Relaxed point defects in Ru4SeS7 (Pm)

Each is one defect in a periodic cell, named by the atoms that it adds and removes. Nearby atoms may have rearranged, and its site needn't be the most stable one. Unless it was free, the lattice is the bulk crystal's, which may come from another functional.

Ru in place of one S atom (Ru25S41Se6, charge -1, atomic moments summing to 1 μB), loosely relaxed in r2SCAN:
72
Lattice="-4.6349 7.2033 -5.7206 -4.6349 -7.2033 -5.7206 -4.5654 0 11.3609" pbc="T T T"
Se -8.339 0.006 -9.266
S -10.219 0.001 -7.915
S -7.861 -1.812 -6.418
Ru -7.831 1.814 -6.309
Ru -9.285 -0.031 -5.793
S -6.017 -5.398 -5.061
S -6.013 -1.815 -5.06
S -6.01 5.396 -5.056
S -6.017 1.8 -5.045
S -8.307 -3.596 -3.559
Se -8.33 -0.01 -3.576
S -8.312 3.618 -3.555
S -3.688 -3.599 -3.536
Se -3.709 0.002 -3.547
S -3.687 3.604 -3.531
Ru -6.909 -5.367 -2.881
Ru -6.898 -1.831 -2.874
Ru -6.897 5.369 -2.872
Ru -6.91 1.829 -2.831
S -5.493 -3.603 -2.197
S -10.206 -0.007 -2.22
S -5.586 0.008 -2.179
S -5.504 3.59 -2.184
S -7.823 -5.385 -0.721
S -7.841 -1.793 -0.72
S -3.223 -1.801 -0.695
S -7.847 1.819 -0.72
S -3.216 1.817 -0.693
S -7.841 5.383 -0.723
Ru -9.258 0.005 -0.104
Ru -4.638 0.011 -0.062
Ru -9.222 3.6 -0.064
Ru -9.214 -3.598 -0.05
Ru -4.606 -3.569 -0.022
Ru -4.608 3.594 -0.016
S -5.972 -5.403 0.615
S -10.611 -1.804 0.609
S -6.048 -1.766 0.632
S -10.607 1.809 0.588
S -6.006 1.804 0.64
S -6.029 5.359 0.644
S -8.281 -3.591 2.125
Se -8.321 0.007 2.115
Se -3.69 -0.001 2.144
S -8.296 3.602 2.135
Ru -6.893 -5.367 2.796
Ru -11.486 -1.837 2.797
Ru -6.891 -1.816 2.819
Ru -11.465 1.84 2.755
Ru -6.889 1.837 2.823
Ru -6.892 5.362 2.828
S -10.081 -3.605 3.474
S -5.479 -3.596 3.488
S -10.184 0.017 3.496
S -5.564 0.008 3.508
S -10.093 3.594 3.48
S -5.481 3.599 3.503
S -7.807 -5.387 4.949
S -7.805 -1.811 4.968
S -7.808 1.816 4.977
S -7.818 5.396 4.976
Ru -9.188 -3.603 5.643
Ru -9.197 -0.018 5.607
Ru -4.61 -0.002 5.625
Ru -9.158 3.618 5.656
S -5.98 -1.813 6.324
S -5.968 1.803 6.33
Se -3.666 -0.005 7.831
Ru -6.852 -1.825 8.515
Ru -6.855 1.835 8.515
S -5.531 0.002 9.205
Ru -4.584 0.001 11.325

Ru in place of one S atom (Ru25S41Se6, charge -3, atomic moments summing to 0.8 μB), loosely relaxed in r2SCAN:
72
Lattice="-4.6349 7.2033 -5.7206 -4.6349 -7.2033 -5.7206 -4.5654 0 11.3609" pbc="T T T"
Se -8.315 0.011 -9.31
Ru -7.067 1.872 -8.653
S -10.241 -0.011 -7.9
S -8.121 1.844 -6.643
S -7.854 -1.784 -6.414
Ru -9.312 -0.011 -5.792
Ru -6.925 3.599 -5.849
S -6.021 -5.421 -5.074
S -6.019 -1.789 -5.073
S -5.721 1.858 -4.891
S -5.716 5.335 -4.884
S -8.191 3.603 -3.759
S -8.316 -3.6 -3.573
S -3.727 -3.6 -3.623
Se -3.68 -0.007 -3.589
Se -8.31 0.074 -3.606
S -3.528 3.603 -3.474
Ru -6.937 -5.394 -2.906
Ru -2.428 -1.864 -2.931
Ru -6.937 -1.808 -2.902
Ru -6.832 1.834 -2.823
Ru -6.835 5.368 -2.817
S -5.644 -3.602 -2.278
S -10.194 0.02 -2.225
S -5.603 0.006 -2.181
S -5.47 3.6 -2.139
S -3.478 -1.837 -0.921
S -7.884 -5.426 -0.751
S -7.881 -1.769 -0.75
S -3.218 1.793 -0.695
S -7.843 1.853 -0.738
S -7.85 5.364 -0.739
Ru -4.872 -3.604 -0.187
Ru -9.215 -3.603 -0.059
Ru -9.243 0.038 -0.095
Ru -4.673 0.009 -0.073
Ru -9.214 3.604 -0.087
Ru -4.585 3.602 -0.013
S -6.067 -5.43 0.623
S -10.556 -1.762 0.619
S -6.074 -1.782 0.622
S -10.588 1.85 0.619
S -5.993 1.819 0.652
S -5.991 5.377 0.655
S -8.291 -3.602 2.111
Se -3.677 -0.069 2.115
Se -8.302 0.042 2.11
S -8.386 3.598 2.229
Ru -6.919 -5.373 2.803
Ru -11.465 -1.796 2.816
Ru -6.919 -1.829 2.801
Ru -6.836 1.83 2.814
Ru -6.837 5.377 2.819
S -10.078 -3.601 3.459
S -5.515 -3.601 3.492
S -5.557 -0.023 3.495
S -10.186 0.096 3.493
S -5.483 3.602 3.492
S -7.827 -5.384 4.937
S -7.821 -1.817 4.938
S -7.76 1.813 4.945
S -7.765 5.4 4.952
Ru -9.182 -7.193 5.579
Ru -9.208 -3.602 5.608
Ru -9.183 -0.012 5.579
Ru -4.608 -0.038 5.625
Ru -8.878 3.604 5.838
S -5.956 -1.861 6.342
S -5.926 1.756 6.337
Se -3.673 -0.041 7.835
Ru -6.828 1.801 8.533
S -5.551 -0.098 9.21

Ru in place of one S atom (Ru25S41Se6, charge -5, atomic moments summing to 0.9 μB), loosely relaxed in r2SCAN:
72
Lattice="-4.6349 7.2033 -5.7206 -4.6349 -7.2033 -5.7206 -4.5654 0 11.3609" pbc="T T T"
Se -8.301 0.008 -9.308
Ru -7.06 1.892 -8.659
S -10.245 -0.014 -7.893
S -8.149 1.856 -6.659
S -7.859 -1.781 -6.415
Ru -6.862 3.603 -5.904
Ru -9.321 -0.01 -5.788
S -6.021 -5.426 -5.068
S -6.018 -1.788 -5.063
S -5.728 1.858 -4.895
S -5.72 5.337 -4.888
S -8.091 3.602 -3.87
S -8.317 -3.604 -3.57
S -3.723 -3.604 -3.616
Se -3.665 -0.001 -3.586
Se -8.318 0.084 -3.604
S -3.489 3.6 -3.468
Ru -6.941 -5.398 -2.907
Ru -2.431 -1.888 -2.94
Ru -6.95 -1.804 -2.903
Ru -6.823 1.827 -2.828
Ru -6.829 5.374 -2.821
S -5.666 -3.599 -2.266
S -10.206 0.024 -2.213
S -5.61 0.005 -2.175
S -5.473 3.6 -2.135
S -3.507 -1.848 -0.937
S -7.894 -5.439 -0.751
S -7.85 1.865 -0.751
S -7.86 5.354 -0.752
S -7.888 -1.758 -0.746
S -3.223 1.792 -0.699
Ru -4.909 -3.604 -0.182
Ru -9.206 -3.601 -0.051
Ru -4.682 0.01 -0.073
Ru -9.239 0.051 -0.092
Ru -9.216 3.603 -0.08
Ru -4.588 3.604 -0.006
S -6.065 -5.418 0.633
S -10.542 -1.751 0.633
S -6.07 -1.792 0.637
S -10.575 1.864 0.642
S -5.986 1.818 0.654
S -5.981 5.383 0.658
S -8.288 -3.6 2.115
Se -3.682 -0.075 2.114
Se -8.302 0.052 2.109
S -8.355 3.602 2.203
Ru -6.938 -5.376 2.802
Ru -11.447 -1.795 2.828
Ru -6.941 -1.819 2.806
Ru -6.83 1.834 2.81
Ru -6.833 5.372 2.812
S -10.07 -3.602 3.474
S -5.525 -3.603 3.487
S -5.571 -0.026 3.507
S -10.185 0.106 3.503
S -5.49 3.603 3.509
S -7.837 -5.387 4.935
S -7.831 -1.815 4.938
S -7.807 1.842 4.923
S -7.815 5.369 4.926
Ru -9.21 -3.604 5.623
Ru -9.189 -0.007 5.59
Ru -4.612 -0.049 5.629
Ru -8.864 3.604 5.856
S -5.912 1.749 6.348
S -5.949 -1.876 6.361
Se -3.668 -0.047 7.831
Ru -6.806 1.796 8.543
S -5.547 -0.116 9.218
Ru -4.548 0.003 11.308

Se in place of one Ru atom (Ru23S42Se7, charge +2), loosely relaxed in r2SCAN:
72
Lattice="-4.6349 7.2033 -5.7206 -4.6349 -7.2033 -5.7206 -4.5654 0 11.3609" pbc="T T T"
Se -8.413 -0.12 -9.292
S -10.235 0.013 -7.892
S -7.854 -1.825 -6.401
S -7.906 1.792 -6.268
Ru -9.271 -0.008 -5.772
Ru -4.663 -0.009 -5.744
S -6.042 -5.401 -5.071
S -6.047 -1.812 -5.058
S -6.037 5.397 -5.06
S -6.004 1.805 -5.036
S -8.313 -3.602 -3.555
S -3.782 -3.479 -3.584
Se -8.333 -0.012 -3.56
Se -3.722 0.012 -3.538
S -8.306 3.616 -3.549
S -3.703 3.587 -3.53
Ru -6.9 -5.365 -2.873
Ru -6.911 -1.833 -2.862
Ru -6.905 1.833 -2.866
Ru -6.896 5.376 -2.86
S -5.507 -3.606 -2.186
S -10.197 -0.009 -2.228
S -5.588 -0.002 -2.176
S -5.497 3.594 -2.188
S -7.835 -5.386 -0.718
S -7.832 -1.82 -0.716
S -3.215 -1.805 -0.684
S -7.817 1.824 -0.722
S -3.214 1.817 -0.689
S -7.828 5.399 -0.717
Ru -9.22 -3.605 -0.058
Ru -9.255 -0.001 -0.107
Ru -4.63 0.002 -0.062
Ru -9.221 3.61 -0.07
Ru -4.597 -3.6 -0.011
Ru -4.603 3.598 -0.017
S -10.578 1.816 0.444
S -6.017 -5.407 0.634
S -10.615 -1.817 0.595
S -6.004 -1.796 0.625
S -6 1.801 0.633
S -6.007 5.386 0.63
S -8.279 -3.599 2.115
Se -8.296 0.009 2.099
Se -3.693 0.004 2.149
S -8.269 3.604 2.122
Ru -6.892 -5.368 2.805
Ru -11.484 -1.866 2.798
Ru -6.878 -1.833 2.808
Se -11.493 1.82 2.794
Ru -6.895 1.836 2.825
Ru -6.876 5.371 2.809
S -10.073 -3.621 3.46
S -5.465 -3.589 3.474
S -10.1 -0.158 3.53
S -5.559 0.002 3.499
S -5.468 3.596 3.488
S -9.984 3.745 3.503
S -7.828 -5.38 4.941
S -7.794 -1.807 4.972
S -7.794 1.816 4.988
S -7.785 5.397 4.977
Ru -9.199 -3.591 5.633
Ru -4.614 0.001 5.619
Ru -9.186 3.614 5.655
S -5.984 -1.798 6.313
S -5.981 1.799 6.324
Se -3.667 -0.001 7.826
Ru -6.86 -1.808 8.515
Ru -6.857 1.832 8.515
S -5.53 0.007 9.198
Ru -4.584 0 11.315

Se in place of one Ru atom (Ru23S42Se7, charge +4), loosely relaxed in r2SCAN:
72
Lattice="-4.6349 7.2033 -5.7206 -4.6349 -7.2033 -5.7206 -4.5654 0 11.3609" pbc="T T T"
Se -8.42 -0.144 -9.285
S -10.238 0.022 -7.884
S -7.849 -1.829 -6.392
S -7.918 1.793 -6.267
Ru -9.266 -0.009 -5.77
Ru -4.669 -0.007 -5.764
Ru -4.624 -3.592 -5.702
S -6.039 -5.405 -5.067
S -6.054 -1.807 -5.058
S -6.041 5.396 -5.065
S -6.028 1.807 -5.048
S -8.318 -3.6 -3.555
S -3.778 -3.44 -3.581
Se -8.333 -0.007 -3.559
Se -3.723 0.021 -3.544
S -8.313 3.621 -3.55
S -3.71 3.59 -3.536
Ru -6.895 -5.363 -2.869
Ru -6.906 -1.828 -2.862
Ru -6.904 1.842 -2.87
Ru -6.886 5.368 -2.861
S -5.508 -3.608 -2.176
S -10.199 -0.014 -2.229
S -5.582 -0.005 -2.179
S -5.483 3.6 -2.193
S -7.832 -5.383 -0.714
S -7.823 -1.821 -0.715
S -3.215 -1.805 -0.677
S -7.808 1.825 -0.723
S -3.211 1.818 -0.685
S -7.818 5.4 -0.712
Ru -9.22 -3.606 -0.058
Ru -9.258 -0.01 -0.111
Ru -4.628 0.003 -0.062
Ru -9.222 3.612 -0.073
Ru -4.595 -3.593 -0.008
Ru -4.6 3.597 -0.019
S -10.565 1.811 0.443
S -6.023 -5.405 0.637
S -10.616 -1.82 0.589
S -6.015 -1.799 0.624
S -5.999 1.8 0.628
S -6.013 5.382 0.629
S -8.294 -3.599 2.117
Se -8.288 0.01 2.089
S -8.278 3.59 2.108
Se -3.693 0.005 2.15
Ru -6.891 -5.36 2.81
Ru -11.48 -1.847 2.801
Ru -6.886 -1.848 2.808
Se -11.495 1.806 2.794
Ru -6.899 1.838 2.82
Ru -6.885 5.367 2.813
S -10.067 -3.622 3.468
S -5.457 -3.591 3.479
S -10.092 -0.185 3.522
S -5.557 -0.003 3.499
S -5.463 3.591 3.49
S -9.992 3.78 3.497
S -7.807 -5.383 4.956
S -7.787 -1.813 4.976
S -7.796 1.819 4.985
S -7.784 5.398 4.981
Ru -4.616 0.005 5.62
Ru -9.202 3.612 5.633
S -5.984 -1.794 6.304
S -5.984 1.802 6.32
Se -3.67 -0.005 7.83
Ru -6.862 -1.842 8.514
Ru -6.859 1.837 8.515
S -5.53 0.018 9.199
Ru -4.579 0.001 11.324

Se in place of one Ru atom (Ru23S42Se7, charge -2), loosely relaxed in r2SCAN:
72
Lattice="-4.6349 7.2033 -5.7206 -4.6349 -7.2033 -5.7206 -4.5654 0 11.3609" pbc="T T T"
Se -8.319 0.097 -9.274
S -10.202 -0.016 -7.941
S -7.893 -1.815 -6.424
S -7.921 1.772 -6.326
Ru -4.685 -3.595 -5.752
Ru -9.316 -0.007 -5.761
Ru -4.673 -0.065 -5.746
Ru -4.634 3.668 -5.709
S -6.041 -5.4 -5.076
S -6.099 1.791 -5.071
S -6.039 -1.844 -5.044
S -6.022 5.43 -5.038
S -8.317 -3.609 -3.571
S -3.742 -3.62 -3.555
Se -8.36 -0.002 -3.564
S -8.334 3.597 -3.553
Se -3.775 0.018 -3.549
S -3.76 3.583 -3.545
Ru -6.92 -5.368 -2.9
Ru -6.941 -1.835 -2.869
Ru -2.333 1.829 -2.855
Ru -6.932 5.371 -2.869
Ru -6.942 1.831 -2.845
S -5.479 -3.587 -2.231
S -10.211 0.041 -2.184
S -5.631 -0.002 -2.173
S -5.543 3.591 -2.19
S -7.842 -5.392 -0.748
S -7.852 -1.82 -0.732
S -3.239 -1.798 -0.695
S -7.859 1.811 -0.705
S -3.25 1.81 -0.704
S -7.866 5.393 -0.734
Ru -9.223 -3.606 -0.068
Ru -9.235 0 -0.068
Ru -4.662 -0.002 -0.061
Ru -0.064 0.001 -0.057
Ru -4.614 -3.607 -0.006
Ru -9.198 3.601 -0.028
Ru -4.624 3.595 -0.028
S -6.001 -5.402 0.629
S -10.63 -1.826 0.596
S -6.003 -1.827 0.627
S -6.012 1.803 0.642
S -6.012 5.399 0.624
S -10.612 1.801 0.708
S -8.294 -3.608 2.096
Se -8.253 -0.074 2.1
Se -3.698 0.007 2.136
S -8.203 3.696 2.104
Ru -6.925 -5.362 2.752
Ru -11.527 -1.9 2.76
Ru -6.854 -1.86 2.803
Ru -6.901 1.839 2.82
Ru -6.842 5.405 2.805
Se -10.435 1.865 3.104
S -10.13 -3.639 3.454
S -5.482 -3.637 3.513
S -10.05 -0.401 3.506
S -5.575 -0.005 3.496
S -5.487 3.604 3.487
S -9.938 3.993 3.482
S -7.901 -5.384 4.854
S -7.897 1.811 4.942
S -7.808 -1.841 4.977
S -7.794 5.437 4.988
Ru -4.633 -0.004 5.607
S -6.004 -1.803 6.313
S -6.008 1.804 6.312
Se -3.678 0.008 7.803
Ru -6.88 -1.775 8.492
S -5.569 0.031 9.186

Se in place of one Ru atom (Ru23S42Se7, charge -4), loosely relaxed in r2SCAN:
72
Lattice="-4.6349 7.2033 -5.7206 -4.6349 -7.2033 -5.7206 -4.5654 0 11.3609" pbc="T T T"
Se -8.311 0.094 -9.289
S -10.203 -0.015 -7.94
S -7.901 -1.807 -6.436
S -7.921 1.777 -6.347
Ru -9.31 -0.004 -5.768
Ru -4.687 -0.05 -5.753
Ru -4.693 -3.589 -5.749
Ru -4.681 3.63 -5.658
S -6.034 -5.401 -5.068
S -6.093 1.79 -5.059
S -6.035 -1.834 -5.043
S -6.024 5.413 -5.012
S -8.298 -3.608 -3.572
Se -8.354 0.001 -3.568
Se -3.779 0.041 -3.565
S -8.333 3.594 -3.558
S -3.761 -3.614 -3.544
S -3.742 3.593 -3.544
Ru -6.925 -5.371 -2.899
Ru -6.934 -1.835 -2.873
Ru -2.336 1.842 -2.853
Ru -6.932 5.372 -2.868
Ru -2.384 -1.764 -2.839
Ru -6.94 1.827 -2.847
S -5.498 -3.597 -2.226
S -10.229 0.032 -2.173
S -5.637 0.003 -2.17
S -5.545 3.592 -2.174
S -7.866 -5.404 -0.759
S -7.88 5.393 -0.754
S -7.855 -1.824 -0.737
S -3.28 -1.803 -0.695
S -7.869 1.808 -0.726
S -3.257 1.809 -0.711
Ru -9.219 -3.612 -0.073
Ru -9.207 0.005 -0.074
Ru -4.663 -0.01 -0.059
Ru -0.096 -0.005 -0.056
Ru -9.157 3.592 -0.057
Ru -4.621 -3.614 -0.002
Ru -4.613 3.594 -0.023
S -5.996 -5.414 0.643
S -10.594 -1.822 0.612
S -6.001 -1.835 0.633
S -5.975 1.797 0.647
S -5.97 5.397 0.644
S -10.556 1.805 0.749
S -8.065 3.651 1.997
S -8.291 -3.617 2.091
Se -8.232 -0.077 2.093
Se -3.694 -0.002 2.134
Ru -6.935 -5.37 2.756
Ru -11.516 -1.892 2.766
Ru -6.858 -1.874 2.806
Ru -6.847 1.81 2.801
Ru -6.828 5.404 2.792
Se -10.388 1.983 3.084
S -10.134 -3.632 3.459
S -5.513 -3.65 3.523
S -10.067 -0.359 3.502
S -5.584 -0.026 3.509
S -5.482 3.598 3.489
S -9.971 4.087 3.555
S -7.924 -5.394 4.86
S -7.919 1.817 4.916
S -7.882 5.411 4.923
S -7.817 -1.835 4.979
Ru -4.631 -0.016 5.612
S -5.995 -1.82 6.342
S -6.008 1.801 6.311
Se -3.683 -0.007 7.806
S -5.607 0.031 9.195

Se in place of one Ru atom (Ru23S42Se7, charge +3, atomic moments summing to 0.9 μB), relaxed in r2SCAN:
72
Lattice="-4.6349 7.2033 -5.7206 -4.6349 -7.2033 -5.7206 -4.5654 0 11.3609" pbc="T T T"
Se -8.419 -0.135 -9.293
S -10.24 0.018 -7.888
S -7.856 -1.824 -6.392
S -7.914 1.787 -6.263
Ru -9.281 -0.01 -5.771
Ru -4.665 -0.01 -5.756
S -6.04 -5.398 -5.072
S -6.05 -1.811 -5.06
S -6.04 5.394 -5.068
S -6.016 1.805 -5.048
S -8.319 -3.604 -3.555
S -3.781 -3.457 -3.58
Se -8.333 -0.008 -3.56
Se -3.722 0.015 -3.542
S -8.311 3.617 -3.55
S -3.71 3.588 -3.527
Ru -6.901 -5.366 -2.876
Ru -6.91 -1.832 -2.866
Ru -6.902 1.838 -2.873
Ru -6.896 5.378 -2.87
S -5.511 -3.611 -2.181
S -10.196 -0.011 -2.229
S -5.588 -0.004 -2.183
S -5.496 3.603 -2.191
S -7.832 -5.388 -0.717
S -7.825 -1.821 -0.716
S -3.218 -1.798 -0.682
S -7.813 1.82 -0.728
S -3.216 1.815 -0.687
S -7.82 5.405 -0.72
Ru -9.211 -3.606 -0.051
Ru -9.256 -0.007 -0.106
Ru -4.639 0.003 -0.066
Ru -9.21 3.612 -0.069
Ru -4.594 -3.595 -0.015
Ru -4.603 3.597 -0.02
S -10.568 1.816 0.442
S -6.021 -5.4 0.638
S -10.612 -1.823 0.593
S -6.01 -1.799 0.628
S -6.003 1.803 0.629
S -6.014 5.38 0.633
S -8.282 -3.596 2.126
Se -8.291 0.012 2.095
Se -3.697 0.006 2.145
S -8.271 3.597 2.12
Ru -6.891 -5.367 2.809
Ru -11.488 -1.851 2.801
Ru -6.878 -1.833 2.812
Se -11.494 1.808 2.792
Ru -6.893 1.835 2.823
Ru -6.878 5.367 2.816
S -10.073 -3.619 3.465
S -5.461 -3.589 3.477
S -10.099 -0.176 3.526
S -5.554 0.002 3.501
S -5.463 3.594 3.494
S -9.985 3.766 3.506
S -7.814 -5.384 4.951
S -7.787 -1.808 4.974
S -7.795 1.816 4.986
S -7.781 5.401 4.982
Ru -9.188 -3.591 5.645
Ru -4.615 0.003 5.625
Ru -9.186 3.614 5.648
S -5.981 -1.8 6.305
S -5.981 1.803 6.323
Se -3.666 -0.005 7.83
Ru -6.858 -1.835 8.512
Ru -6.859 1.835 8.515
S -5.532 0.013 9.195
Ru -4.586 0.001 11.317

Se in place of one Ru atom (Ru23S42Se7, charge +1, atomic moments summing to 0.7 μB), loosely relaxed in r2SCAN:
72
Lattice="-4.6349 7.2033 -5.7206 -4.6349 -7.2033 -5.7206 -4.5654 0 11.3609" pbc="T T T"
Se -8.379 -0.132 -9.29
S -10.215 0.006 -7.912
S -7.861 -1.835 -6.403
S -7.869 1.791 -6.305
Ru -9.277 -0.005 -5.781
Ru -4.656 -0.028 -5.734
Ru -4.622 3.615 -5.705
S -6.028 -5.395 -5.069
S -6.059 -1.822 -5.057
S -6.021 1.795 -5.054
S -6.036 5.403 -5.058
S -8.319 -3.608 -3.553
S -3.817 -3.405 -3.57
Se -8.337 -0.003 -3.57
S -8.307 3.613 -3.557
Se -3.738 0.027 -3.533
S -3.721 3.572 -3.532
Ru -6.896 -5.366 -2.885
Ru -6.935 -1.831 -2.857
Ru -6.915 1.836 -2.862
Ru -6.907 5.378 -2.866
S -5.5 -3.582 -2.205
S -10.197 -0.007 -2.225
S -5.604 0 -2.172
S -5.512 3.596 -2.187
S -7.822 -5.388 -0.725
S -7.839 -1.82 -0.716
S -3.219 -1.783 -0.683
S -7.83 1.818 -0.723
S -3.222 1.813 -0.688
S -7.828 5.407 -0.721
Ru -9.212 -3.611 -0.057
Ru -9.261 -0.008 -0.098
Ru -4.647 0.004 -0.057
Ru -9.21 3.616 -0.063
Ru -4.588 -3.595 -0.025
Ru -4.611 3.595 -0.015
S -10.579 1.822 0.455
S -6.001 -5.399 0.629
S -10.616 -1.839 0.597
S -6.001 -1.805 0.631
S -6.016 1.803 0.641
S -6.004 5.39 0.633
S -8.274 -3.602 2.118
Se -8.314 -0.011 2.116
Se -3.694 0.011 2.147
S -8.283 3.615 2.133
Se -11.324 1.828 2.746
Ru -6.884 -5.366 2.802
Ru -11.491 -1.918 2.794
Ru -6.867 -1.834 2.809
Ru -6.912 1.832 2.834
Ru -6.872 5.371 2.813
S -10.072 -3.642 3.461
S -5.463 -3.59 3.48
S -5.562 0.007 3.502
S -5.478 3.588 3.494
S -10.001 3.818 3.512
S -10.085 -0.285 3.55
S -7.828 -5.378 4.95
S -7.791 -1.81 4.976
S -7.822 1.806 4.985
S -7.79 5.398 4.979
Ru -9.208 -3.585 5.627
Ru -4.615 0.006 5.621
S -5.984 -1.789 6.32
S -5.983 1.8 6.327
Se -3.662 0.003 7.827
Ru -6.858 -1.764 8.523
Ru -6.861 1.83 8.515
S -5.526 0.025 9.201
Ru -4.587 -0.001 11.316

Se in place of one Ru atom (Ru23S42Se7, charge -1, atomic moments summing to 0.8 μB), loosely relaxed in r2SCAN:
72
Lattice="-4.6349 7.2033 -5.7206 -4.6349 -7.2033 -5.7206 -4.5654 0 11.3609" pbc="T T T"
Se -8.361 0.046 -9.263
Ru -6.955 -1.894 -8.583
S -10.218 -0.011 -7.929
S -7.89 -1.821 -6.414
S -7.888 1.786 -6.33
Ru -9.302 -0.005 -5.764
Ru -4.694 -3.582 -5.749
Ru -4.657 -0.042 -5.737
Ru -4.641 3.632 -5.709
S -6.052 -5.401 -5.073
S -6.079 1.785 -5.081
S -6.053 -1.828 -5.046
S -6.039 5.414 -5.046
S -8.326 -3.605 -3.564
S -3.785 -3.575 -3.554
Se -8.353 0.002 -3.565
S -8.325 3.598 -3.557
Se -3.763 0.012 -3.538
S -3.749 3.586 -3.539
Ru -6.925 -5.364 -2.895
Ru -6.942 -1.833 -2.863
Ru -6.926 1.833 -2.856
Ru -2.322 1.828 -2.855
Ru -6.933 5.372 -2.87
S -5.494 -3.584 -2.223
S -10.203 0.026 -2.191
S -5.624 -0.003 -2.17
S -5.536 3.597 -2.191
S -7.836 -5.385 -0.736
S -7.845 -1.835 -0.727
S -3.241 -1.802 -0.69
S -7.829 1.814 -0.716
S -3.245 1.813 -0.697
S -7.844 5.413 -0.732
Ru -9.227 -3.611 -0.06
Ru -9.216 -0.022 -0.078
Ru -4.653 -0.002 -0.058
Ru -4.62 -3.602 -0.007
Ru -0.068 -0.015 -0.046
Ru -9.171 3.628 -0.048
Ru -4.628 3.596 -0.022
S -6.001 -5.403 0.639
S -10.629 -1.829 0.601
S -6.003 -1.82 0.634
S -10.512 1.821 0.599
S -6.012 1.798 0.643
S -6.006 5.406 0.63
S -8.29 -3.609 2.111
Se -8.262 -0.065 2.109
Se -3.702 0.009 2.144
S -8.212 3.676 2.111
Ru -6.909 -5.365 2.786
Ru -6.86 -1.856 2.812
Ru -6.91 1.836 2.83
Se -10.639 1.857 2.836
Ru -6.856 5.396 2.811
S -10.124 -3.635 3.454
S -5.47 -3.623 3.504
S -10.056 -0.377 3.536
S -5.573 -0.003 3.505
S -5.487 3.6 3.492
S -9.956 3.949 3.504
S -7.937 -5.386 4.882
S -7.806 -1.838 4.98
S -7.865 1.811 4.963
S -7.803 5.423 4.985
Ru -4.619 0.008 5.615
S -5.99 -1.794 6.319
S -6 1.799 6.323
Se -3.676 0.009 7.82
Ru -6.873 -1.785 8.508
S -5.566 0.023 9.195

Se in place of one Ru atom (Ru23S42Se7, charge -3, atomic moments summing to 0.7 μB), loosely relaxed in r2SCAN:
72
Lattice="-4.6349 7.2033 -5.7206 -4.6349 -7.2033 -5.7206 -4.5654 0 11.3609" pbc="T T T"
Se -8.312 0.098 -9.278
S -10.204 -0.016 -7.94
S -7.896 -1.81 -6.43
S -7.923 1.776 -6.338
Ru -4.684 -0.054 -5.751
Ru -9.313 -0.006 -5.765
Ru -4.686 -3.592 -5.748
Ru -4.657 3.651 -5.683
S -6.037 -5.4 -5.071
S -6.096 1.794 -5.067
S -6.036 -1.839 -5.043
S -6.019 5.424 -5.022
S -8.307 -3.607 -3.571
Se -8.357 0.001 -3.568
Se -3.775 0.033 -3.562
S -8.335 3.595 -3.554
S -3.749 -3.618 -3.549
S -3.748 3.587 -3.545
Ru -6.924 -5.37 -2.898
Ru -6.938 -1.834 -2.87
Ru -2.356 -1.767 -2.852
Ru -2.334 1.837 -2.85
Ru -6.933 5.37 -2.867
Ru -6.94 1.829 -2.846
S -5.49 -3.592 -2.229
S -10.22 0.038 -2.181
S -5.631 0.001 -2.175
S -5.544 3.592 -2.182
S -7.855 -5.4 -0.752
S -7.856 -1.82 -0.734
S -3.259 -1.801 -0.694
S -7.863 1.809 -0.715
S -3.252 1.809 -0.706
S -7.874 5.391 -0.741
Ru -9.224 -3.608 -0.074
Ru -9.224 0.004 -0.074
Ru -4.661 -0.007 -0.062
Ru -0.075 -0.001 -0.052
Ru -4.617 -3.609 -0.004
Ru -9.179 3.593 -0.043
Ru -4.617 3.595 -0.026
S -5.997 -5.407 0.634
S -10.616 -1.823 0.601
S -6.002 -1.83 0.629
S -5.991 1.798 0.643
S -5.993 5.398 0.632
S -10.586 1.801 0.727
S -8.294 -3.612 2.092
Se -8.241 -0.074 2.094
Se -3.698 0.001 2.136
S -8.134 3.668 2.054
Ru -6.932 -5.368 2.749
Ru -11.522 -1.896 2.763
Ru -6.857 -1.869 2.803
Ru -6.871 1.823 2.808
Ru -6.834 5.405 2.8
Se -10.415 1.921 3.094
S -10.13 -3.635 3.458
S -5.5 -3.646 3.517
S -10.059 -0.38 3.502
S -5.58 -0.02 3.504
S -5.485 3.601 3.487
S -9.961 4.039 3.519
S -7.911 -5.388 4.854
S -7.907 1.816 4.928
S -7.813 -1.835 4.977
S -7.826 5.424 4.966
Ru -4.634 -0.012 5.611
S -5.997 -1.815 6.332
S -6.008 1.803 6.313
Se -3.683 -0.002 7.805
S -5.587 0.03 9.193
